Relaxed structures from a DFT study of C on Ga's site at the Ga core of the 30° Shockley partial in GaAs (F-43m)

They can include metastable forms and reference structures, such as a clean host or a free molecule. Learned potentials proposed many of the starting structures, and made any amorphous part.

The defect in the dipole's cell (As288CGa287, charge +1), relaxed in r2SCAN:
576
Lattice="21.4436 -19.6645 0.9696 20.3312 19.6645 -0.8532 0 0 16.0337" pbc="T T T"
As 12.499 9.408 -0.361
Ga 28.705 10.225 -0.287
As 17.194 6.13 -0.183
As 24.138 6.14 -0.151
Ga 19.511 6.937 -0.151
Ga 26.447 6.942 -0.205
As 19.489 9.391 -0.162
As 26.404 9.392 -0.21
Ga 14.829 10.219 -0.234
Ga 21.798 10.212 -0.156
As 14.855 12.677 -0.206
Ga 24.118 13.483 -0.151
As 21.91 2.852 -0.072
Ga 17.259 3.678 -0.118
Ga 24.209 3.684 -0.097
As 21.81 12.661 -0.123
Ga 17.181 13.492 -0.132
As 24.141 15.933 -0.076
Ga 22.022 0.399 0.045
As 17.251 15.943 -0.045
Ga 19.578 16.779 -0.017
As 12.97 -0.457 0.141
Ga 15.215 0.412 0.052
Ga 26.855 -2.843 0.238
Ga 12.989 -2.919 0.287
As 29.297 -6.934 0.401
As 31.644 -3.583 0.395
Ga 10.728 -6.305 0.469
Ga 31.625 -6.065 0.494
As 10.758 -3.896 0.475
As 8.389 -7.006 0.595
Ga 6.104 -2.896 0.719
Ga 34.001 -2.806 0.862
As 6.143 -0.424 0.859
Ga 3.905 0.443 0.967
As 41.226 -0.427 1.101
Ga 38.935 0.409 1.161
As 4.222 2.884 1.205
As 34.164 -0.364 1.28
Ga 6.585 3.687 1.269
As 6.643 6.145 1.37
Ga 34.486 3.747 1.503
As 34.52 6.19 1.532
Ga 8.988 6.933 1.559
Ga 11.345 10.257 1.625
As 11.43 2.81 1.683
As 32.185 2.997 1.671
As 13.692 6.131 1.722
Ga 29.895 7.002 1.675
As 29.855 9.44 1.707
As 9.586 -0.621 1.763
Ga 13.745 3.675 1.798
As 27.604 6.147 1.797
Ga 16.018 6.944 1.804
As 16.005 9.401 1.784
Ga 18.321 10.219 1.828
Ga 25.255 10.205 1.812
As 25.264 12.654 1.832
As 18.431 2.855 1.91
As 25.364 2.889 1.925
Ga 20.741 3.668 1.919
Ga 27.669 3.689 1.854
As 20.678 6.122 1.86
Ga 22.983 6.95 1.862
As 22.946 9.4 1.892
As 18.338 12.671 1.872
Ga 20.653 13.491 1.88
As 23.216 -0.417 2.047
As 30.039 -0.404 1.952
Ga 25.509 0.424 2.017
As 20.713 15.939 1.977
Ga 23.029 16.774 1.957
As 16.277 -0.417 2.113
Ga 11.769 0.397 2.074
Ga 18.574 0.405 2.07
As 18.73 -16.793 2.208
Ga 21.043 -15.967 2.176
As 21.042 -3.686 2.19
Ga 16.409 -2.871 2.217
Ga 23.355 -2.87 2.192
As 21.109 -13.511 2.251
Ga 16.495 -12.674 2.31
Ga 23.429 -12.69 2.261
As 16.495 -10.223 2.331
As 23.454 -10.232 2.288
Ga 18.807 -9.41 2.288
Ga 25.78 -9.417 2.331
As 18.788 -6.956 2.273
As 25.769 -6.959 2.306
Ga 21.101 -6.141 2.257
As 14.115 -3.706 2.307
As 28.049 -3.673 2.282
Ga 30.37 -2.818 2.319
Ga 14.155 -6.161 2.352
Ga 28.092 -6.131 2.377
Ga 9.56 -3.008 2.406
Ga 32.168 0.656 2.374
As 30.463 -10.255 2.488
Ga 11.853 -9.441 2.472
As 11.857 -6.999 2.495
As 32.795 -6.932 2.537
Ga 7.235 -6.196 2.612
As 7.253 -3.754 2.668
Ga 7.499 0.417 2.746
Ga 35.134 -6.148 2.757
As 35.193 -3.692 2.846
Ga 37.548 -2.888 2.939
As 2.837 -0.429 2.976
Ga 0.549 0.403 3.046
As 37.791 -0.438 3.149
Ga 35.507 0.367 3.246
As 7.802 2.829 3.262
As 35.614 2.856 3.458
Ga 10.177 3.591 3.61
As 10.174 6.077 3.597
Ga 33.375 6.988 3.559
Ga 31.081 3.847 3.688
As 31.044 6.263 3.677
Ga 12.504 6.937 3.704
As 12.526 9.41 3.661
Ga 28.693 10.228 3.74
As 14.928 2.855 3.846
As 28.836 2.865 3.839
As 17.19 6.125 3.826
Ga 26.448 6.96 3.811
As 19.486 9.387 3.834
As 26.361 9.408 3.84
Ga 14.868 10.225 3.795
As 14.847 12.684 3.809
Ga 24.137 13.494 3.848
As 21.915 2.856 3.932
Ga 17.253 3.669 3.893
Ga 24.201 3.712 3.933
As 24.126 6.192 3.898
Ga 19.507 6.932 3.851
Ga 21.771 10.237 3.924
As 21.822 12.675 3.87
Ga 17.171 13.493 3.872
As 24.185 15.946 3.929
Ga 22.062 0.402 4.042
Ga 28.91 0.382 3.978
As 17.235 15.941 3.978
Ga 19.576 16.727 4.018
As 19.767 -0.415 4.065
As 26.623 -0.416 4.056
Ga 15.058 0.41 4.087
As 22.183 -16.797 4.177
Ga 17.579 -15.97 4.232
Ga 24.512 -15.96 4.187
As 17.578 -3.69 4.217
As 24.53 -3.693 4.219
Ga 19.879 -2.87 4.185
As 12.734 -0.435 4.197
As 17.638 -13.511 4.298
As 24.586 -13.504 4.27
Ga 19.95 -12.69 4.263
Ga 26.919 -12.688 4.334
As 19.964 -10.232 4.29
Ga 15.346 -9.415 4.349
Ga 22.282 -9.415 4.288
As 15.327 -6.965 4.34
As 22.266 -6.96 4.27
Ga 17.632 -6.144 4.279
Ga 24.586 -6.147 4.294
Ga 12.941 -2.884 4.299
Ga 26.846 -2.863 4.252
As 13.042 -10.241 4.434
As 26.955 -10.226 4.352
As 29.298 -6.93 4.409
As 31.658 -3.58 4.399
Ga 29.29 -9.405 4.46
Ga 10.672 -6.141 4.486
Ga 31.628 -6.063 4.501
As 10.636 -3.662 4.5
As 8.381 -6.991 4.602
Ga 6.174 -2.901 4.719
As 6.419 -0.44 4.816
Ga 34.037 -2.842 4.854
Ga 4.092 0.407 4.942
Ga 32.254 0.651 4.858
As 41.162 -0.462 5.144
Ga 38.875 0.398 5.207
As 4.25 2.865 5.205
As 34.377 -0.43 5.275
Ga 6.599 3.672 5.264
As 6.652 6.135 5.367
Ga 34.509 3.752 5.484
As 34.532 6.192 5.543
As 32.225 2.976 5.636
Ga 8.992 6.932 5.559
Ga 11.339 10.259 5.626
As 11.396 2.794 5.716
As 13.696 6.125 5.739
Ga 29.902 7.004 5.709
As 29.883 9.441 5.71
Ga 13.736 3.661 5.819
Ga 27.67 3.683 5.828
As 27.614 6.14 5.796
Ga 16.03 6.949 5.819
As 16.075 9.404 5.822
As 25.266 12.656 5.84
As 30.24 -0.348 5.947
As 18.439 2.86 5.915
As 25.372 2.862 5.919
Ga 20.75 3.654 5.927
As 20.677 6.111 5.86
Ga 22.949 6.98 5.934
Ga 18.422 10.235 5.859
Ga 25.208 10.223 5.888
As 18.334 12.672 5.877
Ga 20.67 13.389 5.905
Ga 18.594 0.407 6.043
Ga 25.479 0.403 6.046
As 20.74 15.867 6.01
Ga 23.035 16.76 5.956
As 16.303 -0.419 6.06
As 23.191 -0.424 6.074
As 22.798 9.5 6.125
As 18.72 -16.8 6.22
Ga 21.033 -15.963 6.189
As 21.039 -3.689 6.205
Ga 16.413 -2.873 6.21
Ga 23.35 -2.876 6.204
As 21.102 -13.507 6.261
Ga 16.503 -12.671 6.318
Ga 23.422 -12.681 6.272
As 16.5 -10.22 6.346
As 23.451 -10.225 6.297
Ga 18.811 -9.409 6.301
Ga 25.779 -9.409 6.343
As 18.787 -6.956 6.287
As 25.776 -6.949 6.314
Ga 14.163 -6.161 6.345
Ga 21.099 -6.143 6.269
As 14.12 -3.708 6.284
As 28.073 -3.655 6.289
Ga 30.398 -2.781 6.318
Ga 11.633 0.392 6.271
Ga 11.874 -9.443 6.437
As 11.866 -7.002 6.435
Ga 28.103 -6.118 6.384
As 30.46 -10.256 6.49
As 32.791 -6.93 6.547
Ga 7.243 -6.207 6.632
Ga 9.527 -3.004 6.626
As 7.226 -3.773 6.714
Ga 35.127 -6.142 6.778
As 35.173 -3.686 6.88
As 2.874 -0.436 6.919
Ga 37.522 -2.878 6.96
Ga 0.586 0.407 6.998
Ga 7.349 0.425 6.951
As 37.704 -0.422 7.204
As 9.522 -0.611 7.252
Ga 35.408 0.444 7.335
As 7.761 2.846 7.292
As 35.599 2.901 7.48
Ga 10.152 3.606 7.632
As 10.163 6.086 7.605
Ga 33.371 6.994 7.566
Ga 31.085 3.728 7.675
As 31.067 6.181 7.677
Ga 12.498 6.939 7.708
As 12.515 9.411 7.656
Ga 28.736 10.23 7.727
As 28.812 2.887 7.839
As 17.255 6.197 7.834
Ga 26.465 6.931 7.811
As 26.437 9.384 7.806
Ga 14.852 10.22 7.782
As 14.855 12.678 7.812
Ga 28.997 0.441 7.912
As 21.913 2.846 7.946
As 14.976 2.882 7.853
Ga 17.296 3.721 7.899
Ga 24.217 3.656 7.921
As 24.158 6.115 7.867
Ga 19.607 6.984 7.867
As 19.815 9.505 7.86
C 21.806 10.212 7.863
As 21.805 12.324 7.884
Ga 24.103 13.382 7.864
Ga 17.178 13.495 7.885
As 24.104 15.861 7.941
As 26.696 -0.404 8.034
As 17.251 15.943 7.972
Ga 19.586 16.756 8
As 19.723 -0.418 8.082
Ga 15.228 0.433 8.069
Ga 22.025 0.391 8.062
As 22.194 -16.796 8.173
Ga 17.581 -15.967 8.246
Ga 24.523 -15.962 8.184
As 17.561 -3.688 8.228
As 24.54 -3.685 8.226
Ga 19.866 -2.871 8.195
As 12.98 -0.442 8.157
As 17.638 -13.508 8.309
As 24.59 -13.506 8.269
Ga 19.949 -12.688 8.275
Ga 26.925 -12.697 8.334
As 19.968 -10.231 8.301
Ga 22.285 -9.413 8.299
As 22.272 -6.957 8.279
Ga 17.62 -6.142 8.289
Ga 24.592 -6.141 8.302
Ga 12.996 -2.907 8.303
Ga 26.858 -2.855 8.254
As 13.021 -10.221 8.445
As 26.956 -10.232 8.357
Ga 15.334 -9.414 8.36
As 15.312 -6.961 8.351
As 29.294 -6.933 8.418
As 31.64 -3.582 8.411
Ga 29.289 -9.408 8.467
Ga 10.739 -6.299 8.486
Ga 31.622 -6.063 8.511
As 10.764 -3.89 8.492
As 8.399 -7.003 8.611
Ga 6.079 -2.939 8.736
Ga 33.995 -2.804 8.878
As 6.134 -0.454 8.874
Ga 3.905 0.434 8.984
As 41.228 -0.444 9.119
Ga 38.937 0.401 9.178
As 4.223 2.877 9.222
As 34.16 -0.363 9.297
Ga 6.584 3.685 9.285
As 6.642 6.143 9.385
Ga 34.488 3.747 9.522
As 34.524 6.189 9.552
Ga 8.987 6.933 9.573
As 22.805 9.508 9.587
Ga 11.342 10.258 9.632
As 11.438 2.817 9.698
As 32.188 2.996 9.692
As 13.708 6.141 9.735
Ga 29.908 6.995 9.687
As 29.883 9.435 9.711
Ga 25.215 10.23 9.747
As 9.588 -0.616 9.777
Ga 13.755 3.684 9.814
As 27.619 6.136 9.809
Ga 16.038 6.957 9.819
Ga 22.949 6.986 9.797
As 16.079 9.41 9.769
Ga 18.423 10.241 9.846
As 18.435 2.86 9.928
As 25.38 2.862 9.93
Ga 20.747 3.655 9.939
Ga 27.679 3.678 9.866
As 20.677 6.113 9.888
As 18.331 12.678 9.894
As 25.274 12.662 9.86
Ga 20.666 13.391 9.898
As 30.039 -0.405 9.972
Ga 25.517 0.404 10.029
As 20.729 15.872 9.963
Ga 23.025 16.754 9.969
As 16.279 -0.413 10.129
As 23.218 -0.421 10.066
Ga 11.772 0.403 10.091
Ga 18.576 0.407 10.085
As 18.733 -16.799 10.225
Ga 21.043 -15.965 10.193
As 21.043 -3.688 10.207
Ga 16.411 -2.868 10.233
Ga 23.355 -2.874 10.209
As 21.107 -13.509 10.268
Ga 16.498 -12.675 10.328
Ga 23.428 -12.688 10.278
As 23.451 -10.231 10.306
Ga 18.809 -9.41 10.307
Ga 25.777 -9.416 10.349
As 18.789 -6.956 10.29
As 25.768 -6.958 10.323
Ga 21.101 -6.142 10.274
As 14.118 -3.702 10.322
As 28.049 -3.674 10.303
Ga 30.37 -2.818 10.338
As 16.499 -10.224 10.351
Ga 14.158 -6.157 10.368
Ga 28.092 -6.132 10.395
Ga 9.56 -3.003 10.42
Ga 32.167 0.657 10.395
As 30.46 -10.255 10.499
Ga 11.873 -9.44 10.484
As 11.862 -6.997 10.512
As 32.795 -6.931 10.552
Ga 7.25 -6.192 10.63
As 7.253 -3.754 10.686
Ga 35.133 -6.144 10.774
Ga 7.493 0.407 10.757
As 35.188 -3.689 10.86
Ga 37.542 -2.889 10.954
As 2.834 -0.443 10.988
Ga 0.553 0.41 11.052
As 37.787 -0.439 11.164
Ga 35.504 0.368 11.263
As 7.8 2.823 11.275
As 35.615 2.856 11.478
Ga 10.175 3.589 11.623
As 10.174 6.076 11.608
Ga 33.376 6.989 11.577
Ga 31.081 3.849 11.707
As 31.044 6.264 11.697
Ga 12.505 6.937 11.712
As 12.53 9.411 11.654
Ga 28.689 10.226 11.711
As 17.19 6.124 11.844
As 24.126 6.189 11.83
Ga 26.448 6.957 11.806
As 26.357 9.406 11.772
Ga 14.873 10.226 11.773
Ga 21.771 10.236 11.798
As 14.85 12.685 11.82
As 14.929 2.855 11.862
As 28.837 2.866 11.86
Ga 17.254 3.669 11.914
Ga 24.201 3.709 11.904
Ga 19.508 6.931 11.884
As 19.485 9.387 11.874
As 21.822 12.673 11.913
Ga 17.173 13.496 11.909
Ga 24.136 13.494 11.881
As 24.184 15.947 11.947
Ga 28.91 0.384 11.997
As 21.915 2.856 11.953
As 17.235 15.944 11.989
Ga 19.573 16.736 11.995
As 19.767 -0.416 12.08
As 26.623 -0.415 12.078
Ga 15.059 0.409 12.104
Ga 22.062 0.401 12.06
As 22.187 -16.793 12.19
Ga 17.58 -15.971 12.248
Ga 24.515 -15.958 12.201
As 17.578 -3.691 12.234
As 24.53 -3.692 12.238
Ga 19.88 -2.87 12.201
As 12.734 -0.435 12.214
As 17.639 -13.511 12.316
As 24.587 -13.502 12.285
Ga 19.949 -12.689 12.281
Ga 26.92 -12.686 12.348
As 19.964 -10.231 12.309
Ga 22.282 -9.414 12.307
As 22.266 -6.959 12.288
Ga 17.632 -6.144 12.296
Ga 24.586 -6.147 12.312
Ga 12.941 -2.884 12.315
Ga 26.846 -2.862 12.273
As 26.957 -10.224 12.367
Ga 15.345 -9.414 12.368
As 15.327 -6.965 12.357
As 29.299 -6.929 12.426
As 31.657 -3.579 12.417
As 13.042 -10.241 12.456
Ga 29.291 -9.403 12.475
Ga 10.671 -6.141 12.502
Ga 31.629 -6.062 12.517
As 10.635 -3.661 12.514
As 8.38 -6.992 12.621
Ga 6.173 -2.9 12.74
As 6.419 -0.439 12.833
Ga 34.037 -2.842 12.872
Ga 32.252 0.653 12.879
Ga 4.092 0.409 12.951
As 41.16 -0.454 13.136
Ga 38.873 0.402 13.217
As 4.252 2.867 13.218
As 34.376 -0.429 13.293
Ga 6.6 3.675 13.275
As 6.654 6.137 13.38
Ga 34.507 3.753 13.502
As 34.529 6.194 13.562
Ga 8.994 6.933 13.572
Ga 11.348 10.26 13.632
As 11.388 2.787 13.73
As 32.223 2.979 13.657
Ga 29.888 7.01 13.722
As 29.85 9.446 13.715
Ga 13.725 3.65 13.832
Ga 27.66 3.692 13.841
As 13.68 6.114 13.751
As 27.598 6.15 13.809
Ga 16.01 6.935 13.832
As 16.003 9.394 13.807
As 22.944 9.396 13.819
Ga 25.252 10.2 13.823
As 18.437 2.854 13.934
As 25.357 2.886 13.924
Ga 20.745 3.668 13.946
As 20.68 6.122 13.888
Ga 22.985 6.947 13.867
Ga 18.319 10.214 13.874
As 25.258 12.648 13.868
As 18.341 12.666 13.899
Ga 20.656 13.49 13.924
As 30.239 -0.345 13.968
As 20.721 15.94 13.994
Ga 23.036 16.781 13.969
As 16.302 -0.423 14.077
As 23.19 -0.42 14.093
Ga 18.593 0.404 14.058
Ga 25.473 0.423 14.059
As 18.72 -16.798 14.237
Ga 21.034 -15.961 14.204
As 21.039 -3.688 14.222
Ga 16.41 -2.876 14.226
Ga 23.35 -2.873 14.221
As 21.104 -13.505 14.277
Ga 16.501 -12.67 14.335
Ga 23.424 -12.68 14.288
As 23.454 -10.224 14.314
Ga 18.809 -9.409 14.32
As 18.787 -6.955 14.305
As 25.777 -6.948 14.332
Ga 21.099 -6.142 14.286
As 14.117 -3.712 14.3
As 28.072 -3.651 14.309
Ga 30.399 -2.779 14.337
Ga 11.629 0.386 14.288
As 16.497 -10.22 14.366
Ga 11.85 -9.445 14.449
Ga 25.782 -9.408 14.36
Ga 14.159 -6.165 14.361
Ga 28.104 -6.116 14.403
As 30.467 -10.256 14.501
As 11.86 -7.003 14.452
As 32.793 -6.93 14.561
Ga 9.526 -3.006 14.64
Ga 7.229 -6.209 14.651
As 7.227 -3.771 14.732
Ga 35.13 -6.145 14.793
As 35.177 -3.687 14.894
As 2.875 -0.42 14.931
Ga 37.527 -2.875 14.976
Ga 0.582 0.409 15.004
Ga 7.354 0.437 14.964
As 37.708 -0.419 15.219
As 9.519 -0.614 15.271
As 7.761 2.855 15.305
Ga 35.411 0.444 15.351
As 35.599 2.901 15.497
Ga 10.151 3.606 15.648
As 10.158 6.085 15.622
Ga 33.36 6.996 15.583
Ga 31.076 3.735 15.692
As 31.053 6.189 15.694
Ga 12.492 6.935 15.725
Ga 28.992 0.45 15.93
As 14.948 2.851 15.869
As 28.8 2.897 15.856
As 19.722 -0.418 16.099
As 26.688 -0.387 16.052
As 22.194 -16.794 16.187
Ga 24.523 -15.96 16.198
As 17.559 -3.688 16.245
As 24.54 -3.683 16.243
Ga 19.864 -2.87 16.212
Ga 17.58 -15.964 16.262
As 17.638 -13.506 16.325
As 24.592 -13.504 16.284
Ga 19.951 -12.688 16.292
Ga 26.927 -12.697 16.35
As 19.969 -10.23 16.318
Ga 22.286 -9.412 16.316
As 22.273 -6.955 16.296
Ga 17.617 -6.143 16.306
Ga 24.593 -6.139 16.319
As 26.963 -10.232 16.373
Ga 15.321 -9.415 16.376
As 15.308 -6.962 16.368
As 13.001 -10.219 16.461
Ga 29.298 -9.409 16.482
